Relaxed structures: KPtF6

The amount of Sr in KPtF6 was varied, by putting it in place of one K atom in cells of 64 and 32 atoms. In each cell the atoms and the lattice relaxed.

KPtF6 (R-3m), relaxed in r2SCAN+SOC:
{"group": "R-3m", "cell": {"a": 7.551, "c": 7.289}, "sites": [["F", "18h", 0.1006, 0.5503, 0.3221], ["K", "3a", 0, 0, 0], ["Pt", "3b", 0, 0, 0.5]]}

KPtF6 (R-3m), relaxed in HSE06:
{"group": "R-3m", "cell": {"a": 7.617, "c": 7.54}, "sites": [["F", "18h", 0.1026, 0.5513, 0.3141], ["K", "3a", 0, 0, 0], ["Pt", "3b", 0, 0, 0.5]]}

KPtF6 (R-3m), relaxed in HSEsol:
{"group": "R-3m", "cell": {"a": 7.492, "c": 7.372}, "sites": [["F", "18h", 0.1003, 0.5502, 0.3168], ["K", "3a", 0, 0, 0], ["Pt", "3b", 0, 0, 0.5]]}

Sr substituting for K in KPtF6 (R-3m), 12.5% Sr, relaxed in r2SCAN:
{"group": "R-3m", "cell": {"a": 14.93, "c": 14.509}, "sites": [["F", "18h", 0.0577, 0.1153, 0.8425], ["F", "18h", 0.0588, 0.1176, 0.3191], ["F", "18h", 0.1032, 0.2065, 0.0128], ["F", "18h", 0.1078, 0.2156, 0.5071], ["F", "36i", 0.0483, 0.2739, 0.1657], ["F", "36i", 0.0522, 0.2806, 0.6604], ["K", "3b", 0, 0, 0.5], ["K", "9d", 0, 0.5, 0.5], ["K", "9e", 0, 0.5, 0], ["Pt", "6c", 0, 0, 0.2407], ["Pt", "18h", 0.0036, 0.5018, 0.7528], ["Sr", "3a", 0, 0, 0]]}

Sr substituting for K in KPtF6 (R-3m), 12.5% Sr, relaxed in PBEsol:
{"group": "R-3m", "cell": {"a": 15.058, "c": 14.64}, "sites": [["F", "18h", 0.0571, 0.1142, 0.8451], ["F", "18h", 0.0583, 0.1166, 0.3155], ["F", "18h", 0.1028, 0.2055, 0.0149], ["F", "18h", 0.1083, 0.2166, 0.509], ["F", "36i", 0.0494, 0.2744, 0.1659], ["F", "36i", 0.0503, 0.4379, 0.327], ["K", "3b", 0, 0, 0.5], ["K", "9d", 0, 0.5, 0.5], ["K", "9e", 0, 0.5, 0], ["Pt", "6c", 0, 0, 0.2376], ["Pt", "18h", 0.0046, 0.5023, 0.7528], ["Sr", "3a", 0, 0, 0]]}

Sr substituting for K in KPtF6 (R-3m), 12.5% Sr, relaxed in r2SCAN+SOC:
{"group": "R-3m", "cell": {"a": 15.004, "c": 14.518}, "sites": [["F", "18h", 0.0572, 0.1144, 0.8428], ["F", "18h", 0.0583, 0.1167, 0.3197], ["F", "18h", 0.1036, 0.2071, 0.0124], ["F", "18h", 0.1084, 0.2167, 0.5072], ["F", "36i", 0.0493, 0.2742, 0.1659], ["F", "36i", 0.052, 0.4387, 0.3278], ["K", "3b", 0, 0, 0.5], ["K", "9d", 0, 0.5, 0.5], ["K", "9e", 0, 0.5, 0], ["Pt", "6c", 0, 0, 0.2409], ["Pt", "18h", 0.0038, 0.5019, 0.7525], ["Sr", "3a", 0, 0, 0]]}

Sr substituting for K in KPtF6 (R-3m), 12.5% Sr, relaxed in HSE06 (doubtful: the cells may be in different spin or electronic states, so their differences needn't come from the stated change):
{"group": "R-3m", "cell": {"a": 15.168, "c": 14.964}, "sites": [["F", "18h", 0.0568, 0.1136, 0.8432], ["F", "18h", 0.058, 0.1159, 0.3113], ["F", "18h", 0.1024, 0.2048, 0.019], ["F", "18h", 0.1084, 0.2169, 0.5132], ["F", "36i", 0.0488, 0.4387, 0.3252], ["F", "36i", 0.0515, 0.2755, 0.1634], ["K", "3b", 0, 0, 0.5], ["K", "9d", 0, 0.5, 0.5], ["K", "9e", 0, 0.5, 0], ["Pt", "6c", 0, 0, 0.2363], ["Pt", "18h", 0.0049, 0.5025, 0.7525], ["Sr", "3a", 0, 0, 0]]}

Sr substituting for K in KPtF6 (R-3m), 12.5% Sr, relaxed in HSEsol (doubtful: the cells may be in different spin or electronic states, so their differences needn't come from the stated change):
{"group": "R-3m", "cell": {"a": 14.919, "c": 14.661}, "sites": [["F", "18h", 0.0573, 0.1146, 0.8437], ["F", "18h", 0.0585, 0.117, 0.3133], ["F", "18h", 0.1022, 0.2043, 0.0173], ["F", "18h", 0.1082, 0.2164, 0.5105], ["F", "36i", 0.05, 0.2743, 0.1646], ["F", "36i", 0.05, 0.4384, 0.3254], ["K", "3b", 0, 0, 0.5], ["K", "9d", 0, 0.5, 0.5], ["K", "9e", 0, 0.5, 0], ["Pt", "6c", 0, 0, 0.2371], ["Pt", "18h", 0.0049, 0.5024, 0.753], ["Sr", "3a", 0, 0, 0]]}

Sr substituting for K in KPtF6 (R-3m), 25% Sr, relaxed in r2SCAN:
{"group": "R-3m", "cell": {"a": 7.41, "c": 28.949}, "sites": [["F", "18h", 0.0911, 0.5456, 0.328], ["F", "18h", 0.095, 0.5475, 0.083], ["F", "18h", 0.0971, 0.5486, 0.8255], ["F", "18h", 0.1012, 0.5506, 0.5891], ["K", "3b", 0, 0, 0.5], ["K", "6c", 0, 0, 0.2476], ["Pt", "6c", 0, 0, 0.1194], ["Pt", "6c", 0, 0, 0.3775], ["Sr", "3a", 0, 0, 0]]}

Sr substituting for K in KPtF6 (R-3m), 25% Sr, relaxed in PBEsol:
{"group": "R-3m", "cell": {"a": 7.454, "c": 29.153}, "sites": [["F", "18h", 0.0928, 0.5464, 0.3276], ["F", "18h", 0.0964, 0.5482, 0.0829], ["F", "18h", 0.0987, 0.5493, 0.8238], ["F", "18h", 0.1028, 0.5514, 0.5905], ["K", "3b", 0, 0, 0.5], ["K", "6c", 0, 0, 0.2469], ["Pt", "6c", 0, 0, 0.1178], ["Pt", "6c", 0, 0, 0.3776], ["Sr", "3a", 0, 0, 0]]}

Sr substituting for K in KPtF6 (R-3m), 25% Sr, relaxed in r2SCAN+SOC:
{"group": "R-3m", "cell": {"a": 7.439, "c": 28.942}, "sites": [["F", "18h", 0.0929, 0.5464, 0.3284], ["F", "18h", 0.0967, 0.5484, 0.0831], ["F", "18h", 0.0988, 0.5494, 0.8259], ["F", "18h", 0.1028, 0.5514, 0.5892], ["K", "3b", 0, 0, 0.5], ["K", "6c", 0, 0, 0.2477], ["Pt", "6c", 0, 0, 0.1196], ["Pt", "6c", 0, 0, 0.3773], ["Sr", "3a", 0, 0, 0]]}

Sr substituting for K in KPtF6 (R-3m), 25% Sr, relaxed in HSE06:
{"group": "R-3m", "cell": {"a": 7.501, "c": 29.682}, "sites": [["F", "18h", 0.0949, 0.5474, 0.3266], ["F", "18h", 0.0989, 0.5495, 0.0814], ["F", "18h", 0.1007, 0.5503, 0.8222], ["F", "18h", 0.1048, 0.5524, 0.5896], ["K", "3b", 0, 0, 0.5], ["K", "6c", 0, 0, 0.2462], ["Pt", "6c", 0, 0, 0.1174], ["Pt", "6c", 0, 0, 0.3773], ["Sr", "3a", 0, 0, 0]]}

Sr substituting for K in KPtF6 (R-3m), 25% Sr, relaxed in HSEsol:
{"group": "R-3m", "cell": {"a": 7.377, "c": 29.148}, "sites": [["F", "18h", 0.0924, 0.5462, 0.3269], ["F", "18h", 0.0965, 0.5483, 0.0822], ["F", "18h", 0.0985, 0.5493, 0.8231], ["F", "18h", 0.1027, 0.5513, 0.5897], ["K", "3b", 0, 0, 0.5], ["K", "6c", 0, 0, 0.2463], ["Pt", "6c", 0, 0, 0.1178], ["Pt", "6c", 0, 0, 0.3775], ["Sr", "3a", 0, 0, 0]]}
